Relaxed surfaces of Ga3AlP4 (P-43m)

Miller indices refer to the conventional cell with roughly a = 5.5 Å. A slab's termination, or an adsorbate's site, needn't be the most stable one. Unless it was free, the lattice is the bulk crystal's, which may come from another functional.

A (100) slab with NH3 added as an adsorbate (2 Al, 6 Ga, 3 H, 1 N and 8 P atoms), relaxed in r2SCAN with the first 11 atoms held:
20
Lattice="5.4598 0 0 0 5.4598 0 0 0 24.8597" pbc="T T F"
Ga 2.73 0 6.809
P 4.264 1.534 6.992
P 1.196 3.926 6.992
Al 0 0 8.423
Ga 2.73 2.73 8.45
P 1.359 1.36 9.816
P 4.101 4.1 9.816
Ga 2.73 0 11.179
Ga 0 2.73 11.181
P 4.1 1.359 12.543
P 1.36 4.101 12.543
Ga 2.7 2.723 13.903
Al 5.443 5.425 13.929
P 1.49 1.229 15.325
P 3.92 4.259 15.341
Ga 5.25 2.561 15.814
H 3.224 1.336 16.922
N 4.173 1.498 17.299
H 4.579 0.581 17.465
H 4.09 2.011 18.168

A (100) slab (2 Al, 6 Ga and 8 P atoms), relaxed in r2SCAN with the first 11 atoms held:
16
Lattice="5.4598 0 0 0 5.4598 0 0 0 24.8597" pbc="T T F"
Ga 2.73 0 6.809
P 4.264 1.534 6.992
P 1.196 3.926 6.992
Al 0 0 8.423
Ga 2.73 2.73 8.45
P 1.359 1.36 9.816
P 4.101 4.1 9.816
Ga 2.73 0 11.179
Ga 0 2.73 11.181
P 4.1 1.359 12.543
P 1.36 4.101 12.543
Ga 2.73 2.73 13.91
Al 5.459 5.459 13.937
P 1.534 1.196 15.366
P 3.925 4.263 15.368
Ga 0 2.73 15.553
